Relaxed structures from a DFT study of a single Ru adatom on two layers of pseudomorphic Ir on Ru(0001)

They can include metastable forms and reference structures, such as a clean host or a free molecule. Learned potentials proposed many of the starting structures, and made any amorphous part.

A clean slab (Ir32Ru48), relaxed in r2SCAN+rVV10 with the first 32 atoms held:
80
Lattice="10.7864 0 0 5.3932 9.3413 0 0 0 24" pbc="T T F"
Ru 0 0 2
Ru 2.697 0 2
Ru 5.393 0 2
Ru 8.09 0 2
Ru 1.348 2.335 2
Ru 4.045 2.335 2
Ru 6.742 2.335 2
Ru 9.438 2.335 2
Ru 2.697 4.671 2
Ru 5.393 4.671 2
Ru 8.09 4.671 2
Ru 10.786 4.671 2
Ru 4.045 7.006 2
Ru 6.742 7.006 2
Ru 9.438 7.006 2
Ru 12.135 7.006 2
Ru 2.697 1.557 4.127
Ru 5.393 1.557 4.127
Ru 8.09 1.557 4.127
Ru 10.786 1.557 4.127
Ru 4.045 3.892 4.127
Ru 6.742 3.892 4.127
Ru 9.438 3.892 4.127
Ru 12.135 3.892 4.127
Ru 5.393 6.228 4.127
Ru 8.09 6.228 4.127
Ru 10.786 6.228 4.127
Ru 13.483 6.228 4.127
Ru 6.742 8.563 4.127
Ru 9.438 8.563 4.127
Ru 12.135 8.563 4.127
Ru 14.831 8.563 4.127
Ru 0 0 6.219
Ru 2.697 0 6.219
Ru 5.393 0 6.219
Ru 8.09 0 6.219
Ru 1.348 2.335 6.219
Ru 4.045 2.335 6.219
Ru 6.742 2.335 6.219
Ru 9.438 2.335 6.219
Ru 2.697 4.671 6.219
Ru 5.393 4.671 6.219
Ru 8.09 4.671 6.219
Ru 10.786 4.671 6.219
Ru 4.045 7.006 6.219
Ru 6.742 7.006 6.219
Ru 9.438 7.006 6.219
Ru 12.135 7.006 6.219
Ir 2.697 1.557 8.382
Ir 5.393 1.557 8.382
Ir 8.09 1.557 8.382
Ir 10.786 1.557 8.382
Ir 4.045 3.892 8.382
Ir 6.742 3.892 8.382
Ir 9.438 3.892 8.382
Ir 12.135 3.892 8.382
Ir 5.393 6.228 8.382
Ir 8.09 6.228 8.382
Ir 10.786 6.228 8.382
Ir 13.483 6.228 8.382
Ir 6.742 8.563 8.382
Ir 9.438 8.563 8.382
Ir 12.135 8.563 8.382
Ir 14.831 8.563 8.382
Ir 0 0 10.589
Ir 2.697 0 10.589
Ir 5.393 0 10.589
Ir 8.09 0 10.589
Ir 1.348 2.335 10.589
Ir 4.045 2.335 10.589
Ir 6.742 2.335 10.589
Ir 9.438 2.335 10.589
Ir 2.697 4.671 10.589
Ir 5.393 4.671 10.589
Ir 8.09 4.671 10.589
Ir 10.786 4.671 10.589
Ir 4.045 7.006 10.589
Ir 6.742 7.006 10.589
Ir 9.438 7.006 10.589
Ir 12.135 7.006 10.589

A clean slab (Ir32Ru48), relaxed in PBEsol with the first 32 atoms held:
80
Lattice="10.7644 0 0 5.3822 9.3222 0 0 0 23.951" pbc="T T F"
Ru 0 0 1.996
Ru 2.691 0 1.996
Ru 5.382 0 1.996
Ru 8.073 0 1.996
Ru 1.345 2.33 1.996
Ru 4.037 2.33 1.996
Ru 6.728 2.33 1.996
Ru 9.419 2.33 1.996
Ru 2.691 4.661 1.996
Ru 5.382 4.661 1.996
Ru 8.073 4.661 1.996
Ru 10.764 4.661 1.996
Ru 4.037 6.992 1.996
Ru 6.728 6.992 1.996
Ru 9.419 6.992 1.996
Ru 12.11 6.992 1.996
Ru 2.691 1.554 4.118
Ru 5.382 1.554 4.118
Ru 8.073 1.554 4.118
Ru 10.764 1.554 4.118
Ru 4.037 3.884 4.118
Ru 6.728 3.884 4.118
Ru 9.419 3.884 4.118
Ru 12.11 3.884 4.118
Ru 5.382 6.215 4.118
Ru 8.073 6.215 4.118
Ru 10.764 6.215 4.118
Ru 13.456 6.215 4.118
Ru 6.728 8.545 4.118
Ru 9.419 8.545 4.118
Ru 12.11 8.545 4.118
Ru 14.801 8.545 4.118
Ru 0 0 6.21
Ru 2.691 0 6.21
Ru 5.382 0 6.21
Ru 8.073 0 6.21
Ru 1.345 2.33 6.21
Ru 4.037 2.33 6.21
Ru 6.728 2.33 6.21
Ru 9.419 2.33 6.21
Ru 2.691 4.661 6.21
Ru 5.382 4.661 6.21
Ru 8.073 4.661 6.21
Ru 10.764 4.661 6.21
Ru 4.037 6.992 6.21
Ru 6.728 6.992 6.21
Ru 9.419 6.992 6.21
Ru 12.11 6.992 6.21
Ir 2.691 1.554 8.371
Ir 5.382 1.554 8.371
Ir 8.073 1.554 8.371
Ir 10.764 1.554 8.371
Ir 4.037 3.884 8.371
Ir 6.728 3.884 8.371
Ir 9.419 3.884 8.371
Ir 12.11 3.884 8.371
Ir 5.382 6.215 8.371
Ir 8.073 6.215 8.371
Ir 10.764 6.215 8.371
Ir 13.456 6.215 8.371
Ir 6.728 8.545 8.371
Ir 9.419 8.545 8.371
Ir 12.11 8.545 8.371
Ir 14.801 8.545 8.371
Ir 0 0 10.575
Ir 2.691 0 10.575
Ir 5.382 0 10.575
Ir 8.073 0 10.575
Ir 1.345 2.33 10.575
Ir 4.037 2.33 10.575
Ir 6.728 2.33 10.575
Ir 9.419 2.33 10.575
Ir 2.691 4.661 10.575
Ir 5.382 4.661 10.575
Ir 8.073 4.661 10.575
Ir 10.764 4.661 10.575
Ir 4.037 6.992 10.575
Ir 6.728 6.992 10.575
Ir 9.419 6.992 10.575
Ir 12.11 6.992 10.575

A clean slab (Ir32Ru48), relaxed in RPBE with the first 32 atoms held:
80
Lattice="10.9376 0 0 5.4688 9.4723 0 0 0 24.3365" pbc="T T F"
Ru 0 0 2.028
Ru 2.734 0 2.028
Ru 5.469 0 2.028
Ru 8.203 0 2.028
Ru 1.367 2.368 2.028
Ru 4.102 2.368 2.028
Ru 6.836 2.368 2.028
Ru 9.57 2.368 2.028
Ru 2.734 4.736 2.028
Ru 5.469 4.736 2.028
Ru 8.203 4.736 2.028
Ru 10.938 4.736 2.028
Ru 4.102 7.104 2.028
Ru 6.836 7.104 2.028
Ru 9.57 7.104 2.028
Ru 12.305 7.104 2.028
Ru 2.734 1.579 4.184
Ru 5.469 1.579 4.184
Ru 8.203 1.579 4.184
Ru 10.938 1.579 4.184
Ru 4.102 3.947 4.184
Ru 6.836 3.947 4.184
Ru 9.57 3.947 4.184
Ru 12.305 3.947 4.184
Ru 5.469 6.315 4.184
Ru 8.203 6.315 4.184
Ru 10.938 6.315 4.184
Ru 13.672 6.315 4.184
Ru 6.836 8.683 4.184
Ru 9.57 8.683 4.184
Ru 12.305 8.683 4.184
Ru 15.039 8.683 4.184
Ru 0 0 6.306
Ru 2.734 0 6.306
Ru 5.469 0 6.306
Ru 8.203 0 6.306
Ru 1.367 2.368 6.306
Ru 4.102 2.368 6.306
Ru 6.836 2.368 6.306
Ru 9.57 2.368 6.306
Ru 2.734 4.736 6.306
Ru 5.469 4.736 6.306
Ru 8.203 4.736 6.306
Ru 10.938 4.736 6.306
Ru 4.102 7.104 6.306
Ru 6.836 7.104 6.306
Ru 9.57 7.104 6.306
Ru 12.305 7.104 6.306
Ir 2.734 1.579 8.496
Ir 5.469 1.579 8.496
Ir 8.203 1.579 8.496
Ir 10.938 1.579 8.496
Ir 4.102 3.947 8.496
Ir 6.836 3.947 8.496
Ir 9.57 3.947 8.496
Ir 12.305 3.947 8.496
Ir 5.469 6.315 8.496
Ir 8.203 6.315 8.496
Ir 10.938 6.315 8.496
Ir 13.672 6.315 8.496
Ir 6.836 8.683 8.496
Ir 9.57 8.683 8.496
Ir 12.305 8.683 8.496
Ir 15.039 8.683 8.496
Ir 0 0 10.733
Ir 2.734 0 10.733
Ir 5.469 0 10.733
Ir 8.203 0 10.733
Ir 1.367 2.368 10.733
Ir 4.102 2.368 10.733
Ir 6.836 2.368 10.733
Ir 9.57 2.368 10.733
Ir 2.734 4.736 10.733
Ir 5.469 4.736 10.733
Ir 8.203 4.736 10.733
Ir 10.938 4.736 10.733
Ir 4.102 7.104 10.733
Ir 6.836 7.104 10.733
Ir 9.57 7.104 10.733
Ir 12.305 7.104 10.733
